Relaxed crystal structures

Y2IrO5 (R-3m), relaxed in r2SCAN:
{"group": "R-3m", "cell": {"a": 3.663, "c": 25.121}, "sites": [["Y", "6c", 0, 0, 0.2249], ["Ir", "3a", 0, 0, 0], ["O", "3b", 0, 0, 0.5], ["O", "6c", 0, 0, 0.0835], ["O", "6c", 0, 0, 0.3133]]}

Y2IrO5 (Pnma), relaxed in r2SCAN:
{"group": "Pnma", "cell": {"a": 10.139, "b": 3.762, "c": 11.338}, "sites": [["Y", "4c", 0.1055, 0.25, 0.2298], ["Y", "4c", 0.1149, 0.25, 0.5885], ["Ir", "4c", 0.168, 0.25, 0.9032], ["O", "4c", 0.5178, 0.25, 0.0932], ["O", "4c", 0.2381, 0.25, 0.0629], ["O", "4c", 0.2612, 0.25, 0.7506], ["O", "4c", 0.5221, 0.25, 0.7185], ["O", "4c", 0.3353, 0.25, 0.4107]]}

Y2IrO5 (C2/m), relaxed in r2SCAN:
{"group": "C2/m", "cell": {"a": 11.54, "b": 5.787, "c": 8.226, "beta": 129.15}, "sites": [["Y", "4i", 0.135, 0, 0.4608], ["Y", "4i", 0.328, 0, 0.2543], ["Ir", "4g", 0, 0.2628, 0], ["O", "8j", 0.1951, 0.2444, 0.2967], ["O", "4i", 0.9235, 0, 0.0752], ["O", "4i", 0.4151, 0, 0.076], ["O", "4h", 0, 0.2525, 0.5]]}

Y2IrO5 (P-1), relaxed in r2SCAN:
{"group": "P-1", "cell": {"a": 5.224, "b": 6.47, "c": 7.487, "alpha": 113.79, "beta": 92.42, "gamma": 112.42}, "sites": [["Y", "2i", 0.3171, 0.7234, 0.2149], ["Y", "2i", 0.3533, 0.702, 0.7355], ["Ir", "1a", 0, 0, 0], ["Ir", "1b", 0, 0, 0.5], ["O", "2i", 0.0125, 0.6651, 0.9094], ["O", "2i", 0.1952, 0.0543, 0.2739], ["O", "2i", 0.2236, 0.8159, 0.5195], ["O", "2i", 0.3262, 0.3348, 0.6749], ["O", "2i", 0.3846, 0.1273, 0.9513]]}

Y2IrO5 (C2/c), relaxed in r2SCAN:
{"group": "C2/c", "cell": {"a": 12.542, "b": 5.335, "c": 5.692, "beta": 94.66}, "sites": [["Y", "8f", 0.4082, 0.7297, 0.9567], ["Ir", "4c", 0.25, 0.25, 0], ["O", "8f", 0.4015, 0.128, 0.0731], ["O", "8f", 0.2794, 0.4312, 0.69], ["O", "4e", 0, 0.0472, 0.25]]}

Y2IrO5 (P-1), relaxed in r2SCAN:
{"group": "P-1", "cell": {"a": 8.083, "b": 6.478, "c": 5.288, "alpha": 69.75, "beta": 100.64, "gamma": 125.69}, "sites": [["Y", "2i", 0.4155, 0.2104, 0.9127], ["Y", "2i", 0.2331, 0.7314, 0.5568], ["Ir", "2i", 0.0681, 0.1725, 0.1988], ["O", "2i", 0.1916, 0.0938, 0.5543], ["O", "2i", 0.1039, 0.9017, 0.1288], ["O", "2i", 0.3108, 0.471, -0.0768], ["O", "2i", 0.0827, 0.442, 0.3031], ["O", "2i", 0.4912, -0.0272, 0.2608]]}

Y2IrO5 (P-1), relaxed in r2SCAN:
{"group": "P-1", "cell": {"a": 9.427, "b": 6.399, "c": 7.318, "alpha": 89.95, "beta": 78.85, "gamma": 109.37}, "sites": [["Y", "2i", 0.4846, 0.7454, 0.8814], ["Y", "2i", 0.4798, 0.741, 0.3796], ["Y", "2i", 0.8342, 0.6318, 0.7913], ["Y", "2i", 0.8541, 0.5401, 0.2865], ["Ir", "2i", 0.1515, 0.9183, 0.9662], ["Ir", "2i", 0.1503, 0.918, 0.4577], ["O", "2i", 0.0882, 0.1878, 0.9395], ["O", "2i", 0.0901, 0.188, 0.5165], ["O", "2i", 0.3878, 0.0366, 0.8825], ["O", "2i", 0.3821, 0.0391, 0.4275], ["O", "2i", 0.1912, 0.6331, -0.0103], ["O", "2i", 0.1899, 0.6321, 0.4151], ["O", "2i", 0.211, 0.0342, 0.1968], ["O", "2i", 0.098, 0.797, 0.7252], ["O", "2i", 0.4066, 0.5176, 0.1514], ["O", "2i", 0.3829, 0.5242, 0.654]]}

Y2IrO5 (C2/m), relaxed in r2SCAN:
{"group": "C2/m", "cell": {"a": 12.579, "b": 5.854, "c": 11.578, "beta": 93.84}, "sites": [["Y", "2a", 0, 0, 0], ["Y", "2d", 0, 0.5, 0.5], ["Y", "4i", 0.1188, 0, 0.3037], ["Y", "4i", 0.666, 0, 0.1226], ["Y", "4i", 0.7714, 0, 0.4174], ["Ir", "8j", 0.8914, 0.2654, 0.1974], ["O", "8j", 0.044, 0.2421, 0.146], ["O", "8j", 0.7441, 0.2456, 0.255], ["O", "8j", 0.1362, 0.2503, 0.4573], ["O", "4i", 0.9289, 0, 0.3041], ["O", "4i", 0.4378, 0, 0.3126], ["O", "4i", 0.8455, 0, 0.0882], ["O", "4i", 0.3514, 0, 0.077]]}

Y2IrO5 (P-4m2), relaxed in r2SCAN:
{"group": "P-4m2", "cell": {"a": 7.274, "c": 15.607}, "sites": [["Ir", "4j", 0.2479, 0, 0.9186], ["Ir", "4k", 0.2475, 0.5, 0.2392], ["Y", "4k", 0.2476, 0.5, 0.9208], ["Y", "4j", 0.258, 0, 0.2465], ["Y", "4j", 0.2541, 0, 0.6034], ["Y", "4k", 0.2561, 0.5, 0.5854], ["O", "1b", 0.5, 0.5, 0], ["O", "4h", 0.2107, 0.2107, 0], ["O", "2g", 0, 0.5, 0.0249], ["O", "2e", 0, 0, 0.1383], ["O", "2f", 0.5, 0.5, 0.1863], ["O", "2g", 0, 0.5, 0.8381], ["O", "8l", 0.2144, 0.2886, 0.1597], ["O", "2e", 0, 0, 0.33], ["O", "2g", 0, 0.5, 0.2973], ["O", "2g", 0, 0.5, 0.6549], ["O", "8l", 0.2741, 0.2904, 0.3231], ["O", "1c", 0.5, 0.5, 0.5], ["O", "4i", 0.2221, 0.2221, 0.5]]}

Y2IrO5 (P21/c), relaxed in r2SCAN:
{"group": "P2_1/c", "cell": {"a": 7.245, "b": 5.263, "c": 10.941, "beta": 105.59}, "sites": [["Y", "4e", 0.3466, 0.4233, 0.1877], ["Y", "4e", 0.8436, 0.4866, 0.1266], ["Ir", "2a", 0, 0, 0], ["Ir", "2b", 0.5, 0, 0], ["O", "4e", 0.2499, 0.1614, 0.0088], ["O", "4e", 0.0637, 0.1697, 0.1819], ["O", "4e", 0.1187, 0.6703, 0.0738], ["O", "4e", 0.6154, 0.2112, 0.1528], ["O", "4e", 0.5385, 0.7107, 0.1265]]}

Y2IrO5 (P212121), relaxed in r2SCAN:
{"group": "P2_12_12_1", "cell": {"a": 7.374, "b": 5.257, "c": 10.317}, "sites": [["Y", "4a", 0.1659, 0.2432, 0.68], ["Y", "4a", 1.0191, 0.2136, 1.0131], ["Ir", "4a", 0.1731, 0.2439, 0.3104], ["O", "4a", 0.0645, 0.9504, 0.1993], ["O", "4a", 0.2718, 0.5628, 0.3784], ["O", "4a", 0.4058, 0.0408, 0.3335], ["O", "4a", 0.1068, 0.0981, 0.4817], ["O", "4a", 0.2557, 0.3541, 0.1314]]}

Y2PtO5 (P21/c), no spin, relaxed in r2SCAN:
{"group": "P2_1/c", "cell": {"a": 7.207, "b": 5.299, "c": 10.973, "beta": 105.24}, "sites": [["Y", "4e", 0.3498, 0.4296, 0.1864], ["Y", "4e", 0.8421, 0.4911, 0.1279], ["Pt", "2a", 0, 0, 0], ["Pt", "2b", 0.5, 0, 0], ["O", "4e", 0.2519, 0.1667, 0.0084], ["O", "4e", 0.0596, 0.1648, 0.1783], ["O", "4e", 0.119, 0.6693, 0.0721], ["O", "4e", 0.6182, 0.2128, 0.1539], ["O", "4e", 0.5427, 0.7142, 0.1303]]}

Y2PtO5 (C2/m), no spin, relaxed in r2SCAN:
{"group": "C2/m", "cell": {"a": 11.398, "b": 5.969, "c": 8.063, "beta": 128.41}, "sites": [["Y", "4i", 0.1391, 0, 0.4691], ["Y", "4i", 0.3317, 0, 0.2526], ["Pt", "4g", 0, 0.2514, 0], ["O", "8j", 0.1958, 0.2384, 0.2955], ["O", "4i", 0.9226, 0, 0.081], ["O", "4i", 0.4227, 0, 0.0754], ["O", "4h", 0, 0.2533, 0.5]]}

Y2IrO5 (P-1), relaxed in r2SCAN:
{"group": "P-1", "cell": {"a": 6.437, "b": 7.031, "c": 10.054, "alpha": 73.5, "beta": 78.97, "gamma": 83.62}, "sites": [["Y", "2i", 0.1069, 0.4486, 0.2864], ["Y", "2i", 0.2277, 0.9582, 0.5851], ["Y", "2i", 0.2828, 0.5576, 0.9115], ["Y", "2i", 0.3753, 0.0308, 0.2125], ["Ir", "2i", 0.1332, 0.131, 0.8748], ["Ir", "2i", 0.3947, 0.3944, 0.6107], ["O", "2i", 0.0104, 0.6212, 0.0807], ["O", "2i", 0.1165, 0.2648, 0.6695], ["O", "2i", 0.1221, 0.1194, 0.3711], ["O", "2i", 0.1447, 0.9979, 0.0729], ["O", "2i", 0.2352, 0.6283, 0.6777], ["O", "2i", 0.2819, 0.8934, 0.8183], ["O", "2i", 0.319, 0.5031, 0.4192], ["O", "2i", 0.3688, 0.3653, 0.1233], ["O", "2i", 0.4213, 0.2696, 0.8154], ["O", "2i", 0.4768, 0.8701, 0.4243]]}
